Relaxed structures: P3221 SiO2(01-11) on P3121 GaPO4(10-12)

2 cells of SiO2(01-11) on 1 of GaPO4(10-12), with [2-1-10] along [1-210]; the film is strained by +1.3% and −0.7% in the plane and +0.2% along its normal. The learned potential PET-MAD placed the film on the substrate, for up to three pairs of terminations. DFT then relaxed up to 6 Å on each side of the interface, with the rest of the substrate held and the rest of the film rigid, and the same atoms of each slab alone.

The interface (18 Ga, 144 O, 18 P and 36 Si atoms), relaxed in r2SCAN+rVV10:
216
Lattice="4.8423 0 0 0 13.858 0 0 0 53.76" pbc="T T F"
O 4.545 3.395 6.877
O 3.987 0.604 8.003
O 1.042 12.638 7.987
P 3.883 3.861 8.092
O 4.039 5.474 8.2
O 2.362 3.64 8.277
O 3.94 10.271 8.541
P 0.245 13.81 8.693
Ga 0.553 11.266 9.038
O 1.285 0.82 9.422
Ga 1.339 2.66 9.381
O 4.514 3.381 9.454
Ga 3.363 6.279 9.579
O 3.338 8.084 9.569
P 3.199 9.589 9.694
O 1.724 10.024 9.713
O 4.498 12.77 9.917
O 1.719 5.833 10.22
O 3.863 10.054 11.019
O 1.839 2.99 11.153
O 4.416 5.927 11.446
Ga 3.556 13.248 11.435
O 3.6 1.192 11.525
P 1.1 6.368 11.5
O 1.146 7.889 11.502
O 1.867 12.585 11.703
P 2.663 2.225 12.167
Ga 0.152 9.248 12.215
O 1.787 5.778 12.732
O 4.468 12.459 12.831
O 3.561 3.264 12.889
Ga 3.517 5.095 12.908
O 1.246 10.503 12.9
P 1.093 12.027 12.912
O 1.773 1.484 13.188
O 4.077 8.337 13.486
O 1.656 12.543 14.239
O 4.194 5.538 14.537
Ga 1.096 1.927 14.817
O 1.139 3.758 14.836
P 3.514 8.853 14.813
O 3.668 10.377 14.825
O 2.047 8.421 14.894
O 4.245 1.305 15.044
P 0.236 4.78 15.532
Ga 2.65 11.709 15.532
O 4.245 8.256 16.019
O 2.047 1.139 16.169
O 1.139 5.802 16.227
Ga 1.096 7.633 16.246
O 3.668 13.041 16.238
P 3.514 0.708 16.251
O 4.194 4.022 16.526
O 1.656 10.875 16.824
O 4.077 1.223 17.578
O 1.773 8.076 17.875
Ga 3.517 4.465 18.155
O 3.561 6.296 18.174
O 4.468 10.96 18.232
P 1.093 11.391 18.151
O 1.246 12.915 18.163
O 1.823 3.843 18.382
Ga 0.229 0.389 18.87
P 2.657 7.318 18.87
O 1.823 10.794 19.358
O 4.468 3.677 19.507
O 1.246 1.721 19.576
P 1.093 3.246 19.589
O 3.561 8.34 19.565
Ga 3.517 10.171 19.584
O 1.773 6.56 19.865
O 4.077 13.413 20.162
O 1.656 3.761 20.916
O 4.194 10.614 21.213
P 3.514 0.071 21.489
O 3.668 1.595 21.502
Ga 1.096 7.004 21.494
O 1.139 8.834 21.513
O 2.044 13.5 21.584
O 4.242 6.388 21.654
Ga 2.648 2.929 22.203
P 0.252 9.872 22.209
O 4.249 13.322 22.701
O 2.062 6.236 22.835
O 3.676 4.267 22.868
P 3.532 5.794 22.882
O 1.173 10.894 22.882
Ga 1.105 12.718 22.938
O 4.226 9.143 23.254
O 1.574 2.122 23.447
O 4.147 6.325 24.177
O 1.778 13.041 24.59
P 1.051 2.658 24.791
O 1.32 4.168 24.848
O 4.388 2.376 24.887
Ga 3.661 9.555 24.923
O 3.663 11.372 25.055
O 1.93 9.165 25.306
Ga 0.275 5.511 25.497
P 2.807 12.521 25.585
O 1.736 1.944 25.963
O 1.483 6.8 26.015
O 3.768 13.614 26.001
O 4.565 8.631 26.223
Ga 3.498 1.559 26.267
P 1.21 8.263 26.306
O 2.002 12.037 26.837
O 4.115 5.099 26.91
O 1.656 8.538 27.762
O 4.002 1.782 27.931
Si 1.765 12.505 28.408
O 1.24 0.152 28.483
Si 4.186 5.512 28.453
O 3.701 7.053 28.697
Si 0.363 1.47 28.911
O 1.362 2.736 28.938
Si 2.788 8.343 28.941
O 3.651 9.7 28.876
O 0.746 11.415 28.995
O 0.843 5.368 29.069
O 3.16 12.312 29.195
O 3.279 4.491 29.302
Si 1.746 4.135 29.616
Si 4.128 11.07 29.573
O 1.99 8.27 30.334
O 4.595 1.219 30.383
O 1.643 3.961 31.223
O 4.184 10.834 31.166
Si 1.859 8.23 31.947
Si 4.296 1.294 31.953
O 3.684 5.341 32.188
O 1.263 12.287 32.181
O 3.257 0.106 32.315
O 0.859 7.025 32.332
O 3.697 2.718 32.41
Si 2.756 4.03 32.389
Si 0.369 10.959 32.408
O 1.319 9.652 32.485
O 3.286 7.924 32.642
O 0.828 1.007 32.758
Si 4.251 6.65 32.928
Si 1.821 13.603 32.939
O 1.934 4.161 33.766
O 4.355 11.09 33.766
O 4.356 6.334 34.513
O 1.935 13.263 34.513
Si 1.902 3.912 35.363
Si 4.323 10.841 35.363
O 3.8 0.937 35.536
O 1.379 7.866 35.536
O 0.952 2.645 35.686
O 3.373 9.574 35.686
Si 0.451 6.565 35.803
Si 2.872 13.494 35.803
O 3.372 3.555 35.917
O 0.951 10.484 35.917
O 1.374 5.263 36.072
O 3.795 12.192 36.072
Si 4.325 2.29 36.242
Si 1.904 9.219 36.242
O 4.355 6.799 37.093
O 1.934 13.728 37.093
O 4.356 2.044 37.839
O 1.935 8.973 37.839
Si 4.323 6.551 38.69
Si 1.902 13.48 38.69
O 1.379 3.575 38.863
O 3.8 10.504 38.863
O 3.373 5.283 39.013
O 0.952 12.212 39.013
Si 0.451 2.275 39.13
Si 2.872 9.204 39.13
O 0.951 6.193 39.244
O 3.372 13.122 39.244
O 1.374 0.972 39.399
O 3.795 7.901 39.399
Si 1.904 4.928 39.569
Si 4.325 11.857 39.569
O 4.355 2.508 40.42
O 1.934 9.437 40.42
O 1.935 4.682 41.166
O 4.356 11.611 41.166
Si 4.292 2.206 42
O 3.897 6.149 42.01
Si 1.871 9.135 42
O 1.476 13.078 42.01
O 3.287 1.002 42.225
O 0.866 7.931 42.225
Si 2.87 4.988 42.423
Si 0.449 11.917 42.423
O 0.894 1.831 42.57
O 3.315 8.761 42.57
Si 1.877 0.556 42.861
O 3.75 3.572 42.935
Si 4.298 7.485 42.861
O 1.329 10.501 42.935
O 1.939 5.454 43.615
O 4.36 12.383 43.615
O 1.892 0.173 44.395
O 4.313 7.102 44.395
Si 4.085 3.289 44.895
Si 1.664 10.218 44.895
O 3.816 1.749 44.966
O 1.394 8.678 44.966
O 0.743 3.731 45.054
O 3.164 10.66 45.054
Si 1.725 5.017 45.175
Si 4.146 11.946 45.175
O 3.139 4.353 45.597
O 0.718 11.282 45.597
Si 2.75 0.671 45.751
Si 0.328 7.6 45.751
O 1.246 6.245 46.044
O 3.667 13.174 46.044
O 1.945 1.322 46.878
O 4.366 8.251 46.878

The strained slab of P3221 SiO2(01-11) alone (72 O and 36 Si atoms), relaxed in r2SCAN+rVV10:
108
Lattice="4.8423 0 0 0 13.858 0 0 0 32" pbc="T T F"
O 4.328 0.56 6.587
O 1.907 7.489 6.587
O 1.25 2.6 7.362
O 3.671 9.528 7.362
O 3.189 4.475 7.575
O 0.768 11.404 7.575
Si 0.299 1.266 7.669
Si 2.72 8.194 7.669
Si 4.188 5.635 7.955
Si 1.766 12.564 7.956
O 0.806 5.13 8.128
O 3.227 12.059 8.128
Si 1.8 3.84 8.172
Si 4.221 10.769 8.172
O 1.461 0.178 8.331
O 3.883 7.107 8.331
O 4.353 1.721 9.059
O 1.931 8.65 9.059
O 2.015 3.545 9.744
O 4.436 10.473 9.744
Si 4.315 1.323 10.603
Si 1.893 8.252 10.603
O 3.783 5.238 10.688
O 1.362 12.167 10.688
O 3.35 0.039 10.884
O 0.929 6.968 10.884
Si 2.898 3.898 11.037
Si 0.477 10.827 11.037
O 0.918 0.917 11.184
O 3.339 7.846 11.184
O 3.836 2.642 11.419
Si 4.31 6.598 11.446
O 1.415 9.571 11.419
Si 1.889 13.527 11.446
O 1.926 4.156 12.292
O 4.347 11.085 12.292
O 4.348 6.329 13.038
O 1.926 13.258 13.038
Si 1.894 3.908 13.889
Si 4.315 10.836 13.889
O 3.792 0.932 14.062
O 1.371 7.861 14.062
O 0.944 2.64 14.212
O 3.365 9.569 14.212
Si 0.443 6.56 14.329
Si 2.864 13.489 14.329
O 3.364 3.55 14.443
O 0.943 10.479 14.443
O 1.366 5.258 14.598
O 3.787 12.187 14.598
Si 4.317 2.285 14.768
Si 1.895 9.214 14.768
O 4.347 6.794 15.619
O 1.926 13.723 15.619
O 4.348 2.039 16.365
O 1.926 8.968 16.365
Si 4.315 6.546 17.215
Si 1.894 13.475 17.215
O 1.371 3.57 17.389
O 3.792 10.499 17.389
O 3.365 5.278 17.539
O 0.944 12.207 17.539
Si 0.443 2.27 17.655
Si 2.864 9.199 17.655
O 0.943 6.188 17.77
O 3.364 13.117 17.77
O 1.366 0.967 17.925
O 3.787 7.896 17.925
Si 1.895 4.923 18.095
Si 4.317 11.852 18.095
O 4.347 2.503 18.945
O 1.926 9.432 18.945
O 1.926 4.677 19.692
O 4.348 11.606 19.692
Si 4.284 2.201 20.526
O 3.889 6.144 20.536
Si 1.863 9.13 20.526
O 1.468 13.073 20.536
O 3.279 0.997 20.751
O 0.858 7.926 20.751
Si 2.862 4.983 20.949
Si 0.441 11.912 20.949
O 0.885 1.827 21.096
O 3.307 8.756 21.096
Si 1.869 0.551 21.387
Si 4.29 7.48 21.387
O 3.741 3.567 21.461
O 1.32 10.496 21.461
O 1.93 5.449 22.141
O 4.351 12.378 22.141
O 1.884 0.168 22.921
O 4.305 7.097 22.921
Si 4.077 3.284 23.421
Si 1.655 10.213 23.421
O 3.807 1.744 23.492
O 1.386 8.673 23.492
O 0.735 3.726 23.58
O 3.156 10.655 23.58
Si 1.717 5.012 23.701
Si 4.138 11.941 23.701
O 3.131 4.348 24.123
O 0.709 11.277 24.123
Si 2.741 0.666 24.277
Si 0.32 7.595 24.277
O 1.238 6.24 24.57
O 3.659 13.169 24.57
O 1.937 1.317 25.404
O 4.358 8.246 25.404
